Relaxed crystal structures

LaRh2Sn2 (P4/nmm), relaxed in PBEsol:
{"group": "P4/nmm", "origin": 2, "cell": {"a": 4.471, "c": 10.664}, "sites": [["La", "2c", 0.25, 0.25, 0.2491], ["Rh", "2a", 0.75, 0.25, 0], ["Rh", "2c", 0.25, 0.25, 0.6314], ["Sn", "2b", 0.75, 0.25, 0.5], ["Sn", "2c", 0.25, 0.25, 0.8718]]}
